Relaxed surfaces of La8PTa7O32 (P1)

Miller indices refer to the conventional cell with roughly a = 9.4 Å, b = 11.0 Å, c = 9.6 Å, alpha = 54.8°, beta = 78.6°, gamma = 54.0°. A slab's termination, or an adsorbate's site, needn't be the most stable one. Unless it was free, the lattice is the bulk crystal's, which may come from another functional.

A (001) slab (16 La, 64 O, 2 P and 14 Ta atoms), relaxed in r2SCAN with the first 38 atoms held:
96
Lattice="9.3408 0 0 -2.8814 8.9346 0 0 0 30.7662" pbc="T T F"
O -0.228 3.536 12.183
O 2.991 7.968 12.3
O 1.079 6.119 12.373
O 7.26 1.641 12.499
La 0.618 1.399 12.783
La 3.868 5.834 12.789
O 2.896 2.526 13.198
O 6.154 6.952 13.189
O 7.046 4.039 13.91
O 0.822 8.459 13.933
La -0.061 5.087 14.217
La 6.117 0.54 14.268
O 8.844 0.112 14.608
O 2.544 4.953 14.617
P 6.068 7.419 14.714
O 0.761 2.937 14.797
O 4.341 7.389 14.836
Ta 2.756 3.069 15.007
O -1.614 7.501 15.078
O 4.686 3.113 15.215
O 5.978 5.94 15.551
O 2.408 1.257 15.829
Ta 6.404 3.991 15.773
Ta 0.122 8.338 15.77
O 6.876 2.038 16.024
O 0.651 6.468 16.091
O -1.141 4.309 16.326
O 1.983 8.747 16.273
La -0.188 1.717 16.649
La 2.983 6.343 16.636
O 2.733 3.808 17.016
O 6.107 8.307 17.173
O 5.822 4.036 17.739
O -0.343 8.321 17.802
La 5.44 1.371 18.063
La -0.704 5.8 18.135
O 0.42 3.201 18.497
O 3.666 7.661 18.467
O 6.208 3.913 7.574
O 0.133 8.434 7.564
O 8.5 1.388 7.954
O 2.353 5.858 8.019
Ta 7.677 3.049 8.304
Ta 1.608 7.577 8.288
O -0.28 4.214 8.389
O 3.025 8.708 8.377
La 1.224 0.528 8.787
La 4.451 4.967 8.806
O 4.183 2.76 9.348
O -1.927 7.239 9.319
O 7.195 2.787 10.103
O 1.134 7.373 10.086
La 0.718 4.779 10.403
La 6.805 0.254 10.477
O 1.766 2.137 10.591
O 4.975 6.637 10.595
O 9.088 0.119 10.845
O 2.995 4.579 10.858
Ta 6.792 7.13 11.045
Ta 3.558 2.655 11.085
O 7.508 5.326 11.303
O 4.336 0.876 11.378
O 5.184 3.65 11.897
O -0.942 8.133 11.853
Ta 7.103 3.507 12.07
Ta 0.963 7.994 12.079
O 1.599 5.674 18.6
O 7.684 1.201 18.658
Ta 2.217 3.728 18.867
Ta 5.473 8.203 18.879
O 2.951 1.954 19.031
O 6.217 6.431 19.19
O 3.801 4.74 19.613
O 0.561 0.291 19.703
Ta 2.501 0.058 19.807
Ta 5.732 4.551 19.863
O 4.51 0.141 19.972
O 7.755 4.566 20.053
O 5.757 2.658 20.247
O -0.301 7.131 20.324
La 2.443 6.937 20.499
La -0.698 2.458 20.566
O 1.523 3.727 20.782
O 4.682 8.107 20.845
O 2.481 0.685 21.576
O 5.714 5.065 21.651
La 4.382 1.688 22.028
La -1.646 6.086 22.088
P 1.534 4.183 22.326
O 1.942 5.658 22.375
O 8.109 1.397 22.576
O 0.018 4.113 22.648
Ta 4.74 8.59 22.636
O 2.856 8.698 22.844
O 2.524 3.258 22.996
O 6.122 7.484 23.251

A (100) slab (16 La, 64 O, 2 P and 14 Ta atoms), relaxed in r2SCAN with the first 40 atoms held:
96
Lattice="9.6258 0 0 -3.3611 9.0722 0 0 0 28.8083" pbc="T T F"
Ta 3.412 2.845 11.874
Ta 0.054 4.903 11.939
O -1.363 6.324 11.882
Ta 6.422 7.225 11.941
Ta 6.538 0.392 11.975
O 5.271 1.908 11.958
O 1.558 3.507 11.959
O 4.601 7.978 12.016
O 2.78 1.553 13.221
La 6.608 3.725 13.186
O 1.014 6.004 13.161
La 0.028 8.26 13.175
O 7.579 1.379 13.25
O 5.894 5.998 13.3
La 3.407 6.179 13.25
La 0.312 1.648 13.36
O 4.081 3.847 13.432
O -2.534 8.35 13.486
O -0.616 3.947 13.6
O 2.405 8.518 13.563
O 6.004 2.679 15.216
O -0.471 7.2 15.209
O 4.245 7.133 15.256
La 3.449 2.747 15.466
O 2.531 5.062 15.474
La 6.603 0.369 15.585
O 0.982 2.453 15.55
La 0.117 4.919 15.621
O 7.286 5.016 15.64
La 6.619 7.371 15.606
O 4.124 0.496 15.65
O 9.06 0.734 15.835
Ta 6.521 3.754 16.829
O 4.775 4.505 16.8
Ta 3.413 6.156 16.805
O 2.086 7.509 16.832
P 0.048 1.839 16.873
O -1.052 2.997 16.876
Ta 0.036 8.251 16.851
O -1.672 8.876 16.931
O 2.721 1.624 7.81
O 7.511 1.624 7.836
O 1.42 6.094 7.844
O -2.539 8.425 7.908
O -0.72 4.176 8.299
O 5.47 6.143 8.325
O 2.348 8.708 8.315
O 4.035 4.264 8.511
La 5.003 1.909 8.644
La 1.665 3.945 8.601
La 4.759 8.528 8.572
La -1.887 6.134 8.921
Ta 1.795 0.514 9.019
O -0.253 8.031 9.217
O 0.382 1.831 9.277
Ta 8.107 2.73 9.254
Ta 1.541 7.296 9.262
O 6.445 3.574 9.362
P 4.582 5.399 9.497
O 3.495 6.555 9.659
O 0.837 5.601 10.312
O 7.441 1.023 10.358
O 3.079 1.653 10.353
O 5.82 5.867 10.566
O -2.56 8.496 10.591
O 3.962 4.44 10.826
O -1.133 3.588 11.079
O 1.864 8.267 11.054
O 4.857 7.159 17.736
O 6.049 2.044 17.761
O -0.383 6.49 17.782
O 1.223 2.505 17.88
O 9.092 0.942 18.192
O 2.593 5.311 18.346
O 3.945 0.078 18.494
O 7 4.684 18.472
O 3.762 2.759 19.334
O -2.607 7.425 19.352
Ta 5.209 8.275 19.375
O 3.331 9.048 19.362
Ta 5.239 1.336 19.498
Ta 2.017 3.691 19.523
O 0.175 4.539 19.526
Ta -1.278 5.921 19.531
La 8.536 2.535 20.009
La 2.012 7.092 20.113
La 2.114 0.243 20.187
La 5.227 4.726 20.264
O 4.449 6.946 20.481
O 6.224 2.559 20.554
O -0.267 7.113 20.596
O 9.206 0.357 20.724
O 1.299 2.4 20.685
O 2.7 4.829 20.844
O 4.451 0.391 20.928
O 7.457 5.022 20.931

A (111) slab (16 La, 64 O, 2 P and 14 Ta atoms), relaxed in r2SCAN with the first 39 atoms held:
96
Lattice="9.3877 0 0 -1.846 9.4471 0 0 0 29.8134" pbc="T T F"
Ta 8.596 0.364 12.141
O -0.78 9.276 12.224
O 0.051 4.475 12.36
La -0.348 6.901 12.427
O 6.612 5.879 12.458
O 5.158 3.42 12.653
O -0.081 1.891 13.463
O 4.849 0.822 13.692
La 3.311 7.815 13.699
O 4.008 5.548 13.849
O 6.199 8.918 13.775
Ta 5.79 4.835 13.879
O 2 3.55 13.981
La 2.254 0.996 14.076
Ta 0.001 3.686 14.082
O 7.459 3.754 14.344
O 0.987 8.043 14.362
O 0.015 5.78 14.718
O 6.356 6.397 15.095
La 6.156 1.697 15.561
O 5.242 3.941 15.587
P 0.485 6.993 15.644
O -0.895 7.989 15.684
Ta 6.507 8.281 15.654
O 4.504 8.572 15.675
O 2.067 6.677 15.911
O 3.299 1.889 15.992
O 0.469 3.273 16.023
La 2.95 4.346 16.054
O 8.575 0.753 16.342
O 0.054 6.37 17.166
La 6.668 5.241 17.276
O 1.318 8.828 17.312
O 7.3 2.926 17.362
Ta -0.296 2.298 17.515
O 6.258 7.695 17.45
O 5.272 1.017 17.627
O 4.369 5.646 17.708
La 3.499 7.895 17.727
O 2.102 2.38 7.758
O 0.132 4.459 8.145
O 4.264 3.973 8.3
La -0.519 6.948 8.337
O -1.281 9.065 8.268
O 6.56 2.571 8.437
Ta 1.954 4.082 8.418
O 6.359 6.96 8.725
O 2.255 6.048 8.771
La 5.907 9.418 8.762
O 3.787 8.456 8.899
P 5.36 3.267 9.081
La 2.007 0.959 9.71
O 0.921 8.159 9.747
O 4.658 2.238 10.013
O 6.059 4.347 10.026
Ta 2.711 7.478 10.041
O 1.649 3.493 10.134
La 8.447 3.595 10.329
O 8.175 6.033 10.339
O 9.105 1.315 10.362
Ta 6.136 6.362 10.481
O 4.256 6.285 10.74
O 6.233 8.288 11.029
O 3.088 9.066 11.374
O 6.994 1.512 11.781
O 1.957 6.646 11.827
Ta 4.994 1.468 11.934
O 3.07 1.777 11.943
La 2.88 4.373 12.037
Ta 3.303 1.192 17.76
O 1.334 1.289 18.104
O 3.324 3.241 18.229
O 0.197 3.928 18.629
O 2.204 6.009 19.048
Ta 0.304 5.813 19.157
O 7.684 6.163 19.225
O 8.529 1.459 19.29
La 7.36 8.625 19.351
Ta 3.729 4.718 19.557
O 4.758 8.725 19.593
O 5.589 4.096 19.663
O 3.824 0.777 19.779
O 0.265 7.84 19.8
La 6.291 1.826 19.985
O 2.737 3.775 20.784
O 4.401 6.144 20.827
La 0.528 2.839 20.912
O 0.089 5.265 20.93
Ta 1.147 9.033 20.925
La 6.902 5.293 21.247
Ta 4.582 8.139 21.341
O 7.681 3.184 21.373
O 6.441 7.763 21.527
O 1.571 0.549 21.58
O 2.526 8.122 21.804
O 6.371 0.432 21.935

A (110) slab (16 La, 64 O, 2 P and 14 Ta atoms), relaxed in r2SCAN with the first 46 atoms held:
96
Lattice="9.3877 0 0 4.6746 8.4705 0 0 0 31.9155" pbc="T T F"
Ta 3.921 5.008 12.441
O 9.644 3.951 12.709
O 9.562 6.575 12.842
O 7.339 2.334 12.915
O 5.779 4.805 12.943
La 6.967 6.993 12.89
La 6.194 0.158 13.048
O 3.338 0.625 13.104
O 3.361 3.343 13.149
Ta 9.13 2.143 13.533
O 3.37 5.954 14.045
O 8.613 0.344 14.258
O 5.311 1.583 14.69
Ta 3.304 1.765 14.654
O 1.369 2.131 14.701
La 9.87 5.323 14.954
O 8.512 3.242 15.123
La 6.211 3.762 15.087
O 7.546 6.009 15.097
O 11.063 7.409 15.315
Ta 13.066 7.241 15.554
O 5.664 7.117 15.821
O 3.202 0.474 15.934
O 3.784 3.266 15.981
P 7.044 6.573 16.656
La 5.384 0.353 16.948
O 3.528 5.796 16.887
O 8.143 0.013 16.978
La 9.428 2.021 17.036
O 10.567 4.291 16.978
O 6.61 2.463 17.137
O 8.626 6.64 17.064
O 6.574 5.157 17.223
Ta 2.961 3.951 17.605
O 6.613 7.561 17.971
O 2.329 2.174 18.193
Ta 6.56 3.538 18.696
O 8.56 3.382 18.761
O 4.631 3.798 18.772
O 10.928 7.656 18.87
La 13.227 7.077 18.996
La 9.509 5.569 19.139
O 9.648 0.767 19.236
O 11.802 4.961 19.247
Ta 2.202 0.502 19.431
O 4.149 0.557 19.409
O 9.52 3.343 7.494
O 6.535 1.699 8.798
P 10.08 3.049 8.817
O 3.92 0.5 8.899
O 6.093 4.911 8.873
O 4.795 7.394 8.914
O 2.21 3.372 9.003
La 3.899 5.198 8.982
La 7.402 6.811 9.011
O 9.928 1.591 9.376
Ta 5.634 0.356 9.613
O 9.953 6.803 9.861
O 9.351 3.912 9.955
Ta 4.664 8.382 10.502
La 6.747 3.401 10.588
O 7.478 0.053 10.742
O 6.697 8.125 10.73
O 4.415 3.932 10.77
La 2.831 1.917 10.978
O 7.803 5.615 11.084
O 5.179 1.287 11.164
O 11.693 5.334 11.287
Ta 9.756 5.384 11.319
O 4.624 6.803 11.649
O 9.9 1.268 12.004
O 6.515 2.051 19.957
O 6.91 4.963 20.056
Ta 5.81 0.28 20.423
O 6.799 7.528 20.846
O 2.123 1.763 20.943
La 8.983 2.205 21.095
O 9.74 7.026 21.139
O 4.39 6.012 21.177
O 12.221 8.414 21.159
La 2.982 4.073 21.336
O 10.035 4.32 21.283
Ta 6.234 5.733 21.76
O 4.803 1.14 21.929
O 5.443 3.944 22.47
O 7.891 5.076 22.624
Ta 9.63 5.933 22.682
O 9.688 0.979 22.921
La 2.528 0.35 23.024
O 11.457 5.646 23.148
Ta 5.421 2.226 23.323
O 5.852 6.832 23.301
La 12.989 7.699 23.254
O 9.081 7.305 23.748
O 6.931 1.363 23.869
O 3.873 2.068 24.266
